Relaxed structures: I4/mmm Pt2Si(101) on F-43m ZnS(110)

6 cells of Pt2Si(101) on 4 of ZnS(110), with [010] along [1-10]; the film is strained by +0.3% and −3.6% in the plane and +2.4% along its normal. The learned potential PET-MAD placed the film on the substrate, for up to three pairs of terminations. DFT then relaxed up to 6 Å on each side of the interface, with the rest of the substrate held and the rest of the film rigid, and the same atoms of each slab alone.

The interface (48 Pt, 40 S, 24 Si and 40 Zn atoms), relaxed in r2SCAN+rVV10:
152
Lattice="3.7975 0 0 0 21.4819 0 0 0 44.8" pbc="T T F"
S 3.796 4.121 7.049
S 3.796 9.491 7.049
S 3.796 14.861 7.049
S 3.796 20.232 7.049
Zn 1.896 3.067 7.614
Zn 1.896 8.438 7.614
Zn 1.896 13.809 7.614
Zn 1.896 19.179 7.614
Zn 0.002 5.366 8.989
Zn 0.002 10.737 8.989
Zn 0.002 16.107 8.989
Zn 0.002 21.478 8.989
S 1.9 1.343 9.091
S 1.9 6.714 9.091
S 1.9 12.084 9.091
S 1.9 17.455 9.091
S 0.001 4.047 10.948
S 0.001 9.418 10.948
S 0.001 14.788 10.948
S 0.001 20.158 10.948
Zn 1.9 2.696 10.997
Zn 1.9 8.066 10.997
Zn 1.9 13.437 10.997
Zn 1.9 18.807 10.997
Zn 0 0 12.867
S 1.899 1.343 12.867
Zn 0 5.37 12.867
S 1.899 6.713 12.867
Zn 0 10.741 12.867
S 1.899 12.084 12.867
Zn 0 16.111 12.867
S 1.899 17.454 12.867
Zn 1.899 2.685 14.766
S 0 4.028 14.766
Zn 1.899 8.056 14.766
S 0 9.398 14.766
Zn 1.899 13.426 14.766
S 0 14.769 14.766
Zn 1.899 18.797 14.766
S 0 20.139 14.766
Zn 0 0 16.665
S 1.899 1.343 16.665
Zn 0 5.37 16.665
S 1.899 6.713 16.665
Zn 0 10.741 16.665
S 1.899 12.084 16.665
Zn 0 16.111 16.665
S 1.899 17.454 16.665
Zn 1.899 2.685 18.564
S 0 4.028 18.564
Zn 1.899 8.056 18.564
S 0 9.398 18.564
Zn 1.899 13.426 18.564
S 0 14.769 18.564
Zn 1.899 18.797 18.564
S 0 20.139 18.564
S 1.845 1.266 20.412
Zn 3.795 5.433 20.437
S 1.954 12.007 20.412
Zn 0.004 16.174 20.437
S 1.906 6.774 20.486
Zn 0.061 10.681 20.496
S 1.893 17.515 20.486
Zn 3.738 21.421 20.496
Zn 1.795 2.674 22.216
S 3.706 3.965 22.221
Zn 2.005 13.415 22.216
S 0.094 14.707 22.221
Zn 2.083 8.089 22.437
Zn 1.717 18.83 22.437
S 0.187 9.444 22.49
S 3.613 20.185 22.489
S 2.066 6.436 24.047
S 1.735 17.176 24.047
S 1.445 1.604 24.226
Zn 0.197 5.05 24.242
S 2.357 12.345 24.226
Zn 3.604 15.791 24.243
Zn 3.377 0.198 24.281
Zn 0.424 10.939 24.281
Pt 0.942 3.079 26.136
Pt 2.86 13.82 26.136
Pt 2.902 6.538 26.281
Pt 0.9 17.279 26.282
Pt 0.923 10.153 26.629
Pt 2.879 20.894 26.629
Si 2.845 8.845 26.981
Si 0.957 19.586 26.981
Si 2.87 1.86 27.054
Si 0.989 5.35 27.109
Si 0.932 12.601 27.053
Si 2.813 16.091 27.109
Pt 2.88 4.145 27.947
Pt 0.923 14.886 27.947
Pt 0.973 0.726 28.002
Pt 0.951 7.687 27.993
Pt 2.829 11.467 28.002
Pt 2.852 18.428 27.993
Pt 2.86 1.835 29.62
Pt 0.968 5.357 29.611
Pt 2.843 8.991 29.555
Pt 0.943 12.576 29.62
Pt 2.834 16.098 29.611
Pt 0.959 19.732 29.555
Si 0.949 7.745 30.449
Si 2.853 18.486 30.449
Si 0.956 0.57 30.455
Si 2.858 4.147 30.464
Si 2.846 11.311 30.455
Si 0.945 14.888 30.464
Pt 0.952 2.912 31.301
Pt 2.85 6.492 31.301
Pt 0.952 10.072 31.301
Pt 2.85 13.652 31.301
Pt 0.952 17.233 31.301
Pt 2.85 20.813 31.301
Pt 0.952 0.46 32.948
Pt 2.85 4.041 32.948
Pt 0.952 7.621 32.948
Pt 2.85 11.201 32.948
Pt 0.952 14.782 32.948
Pt 2.85 18.362 32.948
Si 0.952 2.792 33.789
Si 2.851 6.373 33.789
Si 0.952 9.953 33.789
Si 2.851 13.533 33.789
Si 0.952 17.113 33.789
Si 2.851 20.694 33.789
Pt 2.85 1.539 34.651
Pt 0.951 5.119 34.651
Pt 2.85 8.7 34.651
Pt 0.951 12.28 34.651
Pt 2.85 15.86 34.651
Pt 0.951 19.441 34.651
Pt 0.951 2.759 36.24
Pt 2.849 6.339 36.24
Pt 0.951 9.919 36.24
Pt 2.849 13.5 36.24
Pt 0.951 17.08 36.24
Pt 2.849 20.66 36.24
Si 2.849 1.603 37.209
Si 0.95 5.183 37.209
Si 2.849 8.763 37.209
Si 0.95 12.344 37.209
Si 2.849 15.924 37.209
Si 0.95 19.504 37.209
Pt 0.948 0.372 37.782
Pt 2.847 3.952 37.782
Pt 0.948 7.532 37.782
Pt 2.847 11.113 37.782
Pt 0.948 14.693 37.782
Pt 2.847 18.273 37.782

The strained slab of I4/mmm Pt2Si(101) alone (48 Pt and 24 Si atoms), relaxed in r2SCAN+rVV10:
72
Lattice="3.7975 0 0 0 21.4819 0 0 0 25.6" pbc="T T F"
Pt 0.953 2.999 7.124
Pt 2.852 6.58 7.124
Pt 0.953 10.16 7.124
Pt 2.852 13.74 7.124
Pt 0.953 17.321 7.124
Pt 2.852 20.901 7.124
Si 2.852 1.774 7.729
Si 0.953 5.355 7.729
Si 2.852 8.935 7.729
Si 0.953 12.515 7.729
Si 2.852 16.096 7.729
Si 0.953 19.676 7.729
Pt 0.953 0.603 8.657
Pt 2.852 4.183 8.657
Pt 0.953 7.763 8.657
Pt 2.852 11.344 8.657
Pt 0.953 14.924 8.657
Pt 2.852 18.504 8.657
Pt 2.852 1.812 10.266
Pt 0.953 5.392 10.266
Pt 2.852 8.973 10.266
Pt 0.953 12.553 10.266
Pt 2.852 16.133 10.266
Pt 0.953 19.713 10.266
Si 0.953 0.565 11.13
Si 2.852 4.145 11.13
Si 0.953 7.726 11.13
Si 2.852 11.306 11.13
Si 0.953 14.886 11.13
Si 2.852 18.467 11.13
Pt 0.953 2.899 11.979
Pt 2.852 6.48 11.979
Pt 0.953 10.06 11.979
Pt 2.852 13.64 11.979
Pt 0.953 17.221 11.979
Pt 2.852 20.801 11.979
Pt 0.953 0.448 13.626
Pt 2.852 4.028 13.626
Pt 0.953 7.609 13.626
Pt 2.852 11.189 13.626
Pt 0.953 14.769 13.626
Pt 2.852 18.349 13.626
Si 0.953 2.78 14.466
Si 2.852 6.36 14.466
Si 0.953 9.941 14.466
Si 2.852 13.521 14.466
Si 0.953 17.101 14.466
Si 2.852 20.681 14.466
Pt 2.852 1.527 15.329
Pt 0.953 5.107 15.329
Pt 2.852 8.687 15.329
Pt 0.953 12.268 15.329
Pt 2.852 15.848 15.329
Pt 0.953 19.428 15.329
Pt 0.952 2.747 16.918
Pt 2.851 6.327 16.918
Pt 0.952 9.907 16.918
Pt 2.851 13.488 16.918
Pt 0.952 17.068 16.918
Pt 2.851 20.648 16.918
Si 2.85 1.591 17.887
Si 0.952 5.171 17.887
Si 2.85 8.751 17.887
Si 0.952 12.331 17.887
Si 2.85 15.912 17.887
Si 0.952 19.492 17.887
Pt 0.95 0.359 18.459
Pt 2.849 3.94 18.459
Pt 0.95 7.52 18.459
Pt 2.849 11.1 18.459
Pt 0.95 14.681 18.459
Pt 2.849 18.261 18.459
